Relaxed surfaces of Ag2GeTeS2 (Cmc21)

Miller indices refer to the conventional cell with roughly a = 11.9 Å, b = 7.3 Å, c = 6.8 Å. A slab's termination, or an adsorbate's site, needn't be the most stable one. Unless it was free, the lattice is the bulk crystal's, which may come from another functional.

A (101) slab (16 Ag, 8 Ge, 16 S and 8 Te atoms), relaxed in r2SCAN+rVV10 with the first 20 atoms held:
48
Lattice="7.2057 0 0 0 13.7869 0 0 0 25.4123" pbc="T T F"
S 1.278 6.417 10.344
S 2.325 13.31 10.344
Ag 4.652 0.208 11.065
Te 4.774 4.654 11.052
Ag 6.157 7.101 11.065
Te 6.034 11.548 11.052
Ge 2.282 5.059 11.75
Ge 1.321 11.953 11.75
S 1.278 3.164 12.23
S 2.325 10.058 12.23
Ag 6.157 3.45 13.182
Ag 4.652 10.343 13.182
S 4.881 1.258 13.335
S 5.928 8.151 13.335
Te 2.432 6.388 14.043
Te 1.171 13.282 14.043
Ag 2.554 1.942 14.057
Ag 1.049 8.836 14.057
Ge 4.924 6.793 14.741
Ge 5.885 13.687 14.741
S 6.145 4.557 7.312
S 4.663 11.451 7.312
Te 2.72 2.638 7.671
Te 0.883 9.532 7.671
Ag 5.478 6.659 8.178
Ag 5.33 13.552 8.178
Ag 1.118 4.609 8.623
Ag 2.484 11.502 8.623
Ge 4.937 3.327 8.678
Ge 5.871 10.22 8.678
S 6.114 1.604 9.457
S 4.695 8.497 9.457
Ag 1.434 1.973 9.986
Ag 2.169 8.867 9.986
S 6.058 4.952 15.216
S 4.75 11.846 15.216
Ag 4.673 3.148 16.198
Ag 6.135 10.042 16.198
S 2.196 3.243 16.286
Ag 1.013 5.794 16.289
S 1.407 10.136 16.286
Ag 2.59 12.688 16.289
Te 6.117 0.991 17.185
Ge 1.491 1.401 17.186
Te 4.691 7.885 17.185
Ge 2.112 8.294 17.186
S 2.692 0.157 18.399
S 0.911 7.051 18.399

A (010) slab (12 Ag, 6 Ge, 12 S and 6 Te atoms), relaxed in r2SCAN+rVV10:
36
Lattice="6.9151 0 0 0 11.9273 0 0 0 23.1103" pbc="T T F"
Te 2.228 5.964 6.957
S 2.776 1.834 7.289
S 2.776 10.093 7.289
Ag 0.538 2.343 8.079
Ge 0.03 5.964 8.083
Ag 0.538 9.584 8.079
Ge 3.21 0 8.39
Te 5.906 0 8.528
S 5.835 4.15 8.478
S 5.835 7.777 8.478
Ag 3.176 3.944 8.638
Ag 3.176 7.983 8.638
Ag 0.141 3.855 10.731
Ag 0.141 8.072 10.731
Te 2.397 0 10.902
Ge 6.656 0 11.027
S 2.629 4.082 11.089
S 2.629 7.845 11.089
S 6.086 1.882 12.022
S 6.086 10.046 12.022
Ge 3.198 5.964 12.083
Te 5.854 5.964 12.208
Ag 3.599 2.109 12.379
Ag 3.599 9.819 12.379
Ag 6.634 2.019 14.472
Ag 6.634 9.908 14.472
S 2.378 1.814 14.633
Te 2.449 5.964 14.583
S 2.378 10.114 14.633
Ge 6.668 5.964 14.721
Ge 3.488 0 15.027
Ag 3.995 3.621 15.031
Ag 3.995 8.306 15.031
S 6.234 4.13 15.821
S 6.234 7.798 15.821
Te 5.685 0 16.153

A (011) slab (20 Ag, 10 Ge, 20 S and 10 Te atoms), relaxed in r2SCAN+rVV10 with the first 21 atoms held:
60
Lattice="9.987 0 0 0 11.9273 0 0 0 27.5166" pbc="T T F"
Ge 2.738 5.964 11.689
Ag 2.841 2.11 12.189
Ag 2.841 9.817 12.189
Te 0.381 5.964 12.833
S 0.492 1.88 13.103
S 0.492 10.047 13.103
Ge 5.825 0 13.519
Ag 6.321 3.853 13.642
Ag 6.321 8.074 13.642
Te 4.465 5.964 13.705
S 4.73 1.88 13.828
S 4.73 10.047 13.828
Ge 0.139 0 14.184
Ag 0.242 3.853 14.684
Ag 0.242 8.074 14.684
Te 7.769 0 15.327
S 7.88 4.084 15.597
S 7.88 7.844 15.597
Ge 3.226 5.964 16.013
Ag 3.721 2.11 16.137
Ag 3.721 9.817 16.137
Ge 1.321 0 8.149
S 5.369 1.821 8.056
S 5.369 10.106 8.056
Ag 7.736 1.756 8.265
Ag 7.736 10.172 8.265
Te 9.236 5.964 8.508
S 0.066 1.852 8.655
S 0.066 10.075 8.655
Ge 5.137 0 9.281
Ag 1.035 4.078 9.285
Ag 1.035 7.849 9.285
Ag 5.504 3.49 9.923
Ag 5.504 8.437 9.923
Te 2.826 0 10.422
S 3.12 4.098 10.57
S 3.12 7.829 10.57
Ge 8.468 5.964 10.937
Ag 9.046 2.096 11.011
Ag 9.046 9.831 11.011
Te 7.037 0 11.194
S 7.4 4.062 11.383
S 7.4 7.866 11.383
Te 1.801 0 16.214
S 2.135 4.061 16.288
S 2.135 7.867 16.288
Ge 7.517 5.964 16.752
Ag 7.725 2.105 17.184
Ag 7.725 9.822 17.184
Te 5.13 5.964 17.803
Ag 0.377 3.832 17.999
Ag 0.377 8.095 17.999
S 5.342 1.946 18.077
S 5.342 9.981 18.077
Ge 4.599 0 18.532
Ge 0.563 0 18.559
Te 8.901 5.964 18.923
S 9.393 1.809 19.011
S 9.393 10.119 19.011
Te 2.637 0 20.168

A (111) slab (12 Ag, 6 Ge, 12 S and 6 Te atoms), relaxed in r2SCAN+rVV10 with the first 12 atoms held:
36
Lattice="6.9675 0 0 3.2415 9.2659 0 0 0 27.4034" pbc="T T F"
Te 8.225 8.12 11.803
Ag 4.99 5.069 11.891
Ag 5.704 9.106 12.559
S 5.996 2.942 12.823
Ag 1.377 3.616 13.52
S 4.674 6.978 13.491
Ge 9.514 7.303 13.932
S 2.778 1.648 14.274
Ge 4.906 2.122 14.546
S 8.424 5.684 14.943
Ag 6.075 6.454 15.533
Te 6.195 0.1 15.601
Te 0.853 2.274 7.113
Ag 6.379 0.087 7.924
S 9.307 6.904 8.132
Ag 5.977 3.639 8.62
S 4.372 1.697 8.736
Ge 2.261 2.094 9.232
Ag 4.441 7.678 9.401
S 6.048 5.818 9.673
Ge 8.216 6.245 9.893
S 1.254 0.617 10.568
Ag 5.779 1.426 10.766
Te 2.438 4.184 10.967
Ag 1.71 1.076 16.46
Te 5.074 3.976 16.454
Ag 2.72 5.254 17.146
S 5.791 8.122 17.48
S 1.438 3.055 17.979
Ag 8.244 8.737 18.011
Ge 6.291 3.146 18.647
Ge 4.625 6.735 18.674
Ag 3.264 1.964 19.029
S 2.536 6.817 19.112
S 5.487 1.381 19.677
Te 5.996 5.227 20.219

A (110) slab (8 Ag, 4 Ge, 8 S and 4 Te atoms), relaxed in r2SCAN+rVV10:
24
Lattice="6.9151 0 0 0 6.9675 0 0 0 24.73" pbc="T T F"
Te 2.281 4.822 6.786
S 6.049 2.351 7.264
Ge 0.114 4.165 7.81
Ag 3.667 2.781 7.935
Ag 0.179 0.902 9.108
S 6.012 5.558 9.13
Ag 3.43 5.433 9.266
S 2.67 0.96 9.376
Ge 3.135 2.033 11.239
S 2.603 4.174 11.331
Ag 0.109 4.573 11.255
Te 5.79 2.01 11.37
Te 2.332 0.746 13.36
S 6.06 5.55 13.399
Ge 6.592 0.724 13.491
Ag 3.567 5.152 13.475
S 6.127 1.797 15.354
Ag 6.887 4.292 15.464
Ag 3.637 1.855 15.622
S 2.554 4.166 15.6
Ag 0.21 6.944 16.795
Ge 3.572 5.559 16.92
S 2.591 0.406 17.466
Te 5.739 4.902 17.944

A (023) slab (24 Ag, 12 Ge, 24 S and 12 Te atoms), relaxed in r2SCAN+rVV10 with the first 33 atoms held:
72
Lattice="11.9273 0 0 5.9637 12.8313 0 0 0 26.3416" pbc="T T F"
Te 5.964 7.851 11.083
Ag 3.853 3.517 11.222
Ag 8.074 3.517 11.222
Ge 11.927 9.221 11.165
S 10.047 8.087 11.255
S 13.807 8.087 11.255
Te 11.927 0.979 11.375
Ag 8.074 9.683 11.382
Ag 15.781 9.683 11.382
S 4.084 1.036 11.661
S 7.844 1.036 11.661
Ge 5.964 0.479 12.653
Te 11.927 4.816 13.025
Ge 5.964 6.186 13.106
Ag 2.11 0.483 13.164
Ag 9.817 0.483 13.164
S 4.084 5.052 13.196
S 7.844 5.052 13.196
Ag 9.817 6.648 13.324
Ag 14.038 6.648 13.324
Te 11.927 10.776 13.317
S 7.844 10.832 13.603
S 16.011 10.832 13.603
Ge 5.964 10.275 14.595
Te 5.964 1.781 14.967
Ge 11.927 3.152 15.048
S 1.88 2.017 15.138
S 10.047 2.017 15.138
Ag 9.817 10.279 15.105
Ag 14.038 10.279 15.105
Ag 3.853 3.613 15.265
Ag 8.074 3.613 15.265
Te 5.964 7.741 15.258
Te 11.927 0.912 6.98
S 4.111 1.194 7.174
S 7.816 1.194 7.174
S 4.124 6.949 7.595
S 7.803 6.949 7.595
Ge 5.964 1.982 7.828
Ag 2.097 2.26 8.106
Ag 9.83 2.26 8.106
Ag 7.841 9.194 8.391
Ag 16.014 9.194 8.391
Ge 5.964 6.5 8.706
Te 11.927 10.491 8.937
Ge 5.964 12.387 9.111
Ag 9.47 6.531 9.417
Ag 14.384 6.531 9.417
S 7.919 11.332 9.393
S 15.935 11.332 9.393
Ag 10.255 12.657 9.419
Ag 13.6 12.657 9.419
Te 5.964 3.973 9.532
S 10.064 4.103 9.71
S 13.791 4.103 9.71
Ge 11.927 3.494 10.717
S 10.062 7.832 15.6
S 13.792 7.832 15.6
Ge 11.927 6.87 16.042
Ag 3.774 6.44 16.318
Ag 8.153 6.44 16.318
Ag 8.03 12.768 16.444
Ag 15.824 12.768 16.444
Te 5.964 11.063 17.038
Ge 11.927 12.811 16.974
Te 11.927 4.654 17.231
S 10.098 11.642 17.181
S 13.757 11.642 17.181
S 3.989 4.496 17.728
S 7.938 4.496 17.728
Ge 5.964 3.714 18.005
Te 5.964 1.484 19.159

A (313) slab (24 Ag, 12 Ge, 24 S and 12 Te atoms), relaxed in r2SCAN+rVV10 with the first 31 atoms held:
72
Lattice="12.3446 0 0 5.7621 12.5251 0 0 0 26.3147" pbc="T T F"
Ag 5.935 4.837 11.044
S 12.282 9.191 11.148
Te 2.129 2.235 11.281
S 8.063 9.033 11.252
Ag 6.137 10.673 11.327
S 10.317 2.506 11.427
Ag 10.133 10.494 11.445
S 6.098 2.349 11.531
Ge 4.311 1.677 12.619
Ag 8.247 2.114 12.847
Te 10.216 6.103 12.867
Ge 8.033 7.552 12.875
Ag 12.244 1.935 12.966
S 6.246 6.288 13.07
S 14.372 6.131 13.174
Ag 12.446 7.77 13.249
Te 14.2 11.857 13.203
S 10.044 12.129 13.349
Ag 4.097 7.592 13.367
S 5.825 11.972 13.453
Ge 16.382 11.299 14.541
Te 4.18 3.2 14.789
Ge 14.342 4.65 14.797
Ag 7.974 11.737 14.769
Ag 11.97 11.558 14.888
S 12.555 3.386 14.992
S 8.336 3.228 15.096
Te 8.165 8.955 15.125
Ag 6.41 4.868 15.17
Ag 10.406 4.689 15.289
S 16.353 9.227 15.271
Te 14.287 7.73 7.091
S 1.958 2.072 7.303
S 5.856 7.837 7.626
Ag 3.231 3.89 8.224
Ag 6.086 10.08 8.34
Ag 12.751 3.554 8.365
Ge 3.906 7.495 8.596
Te 9.76 11.546 8.79
Ge 2.127 0.696 9.05
Te 8.022 4.719 9.147
Ag 12.768 7.708 9.27
S 13.965 11.883 9.255
S 5.896 12.246 9.289
S 11.794 5.357 9.555
Ag 7.41 7.322 9.564
Ag 10.217 0.664 9.785
S 3.922 5.558 9.754
Ag 5.984 0.385 9.995
Ge 10.022 4.565 10.655
Ag 13.976 5.114 10.783
Te 16.23 8.995 10.929
Ge 14.084 10.435 10.852
S 12.07 9.089 15.434
Ag 14.261 8.143 16.049
Ge 8.222 1.317 16.098
Ag 12.812 1.335 16.316
Ge 10.319 8.35 16.559
Ag 6.036 9.357 16.777
Te 10.379 0.097 16.861
S 6.496 0.492 17.043
S 2.606 0.395 17.056
S 5.809 6.511 17.11
Ag 4.858 2.4 17.27
Te 14.336 5.691 17.284
Ag 8.135 6.055 17.307
S 10.52 6.264 17.265
Ge 4.423 5.061 17.947
Ge 7.854 11.087 18.087
Te 9.843 9.646 18.793
S 5.913 10.694 18.837
S 4.849 3.615 19.412
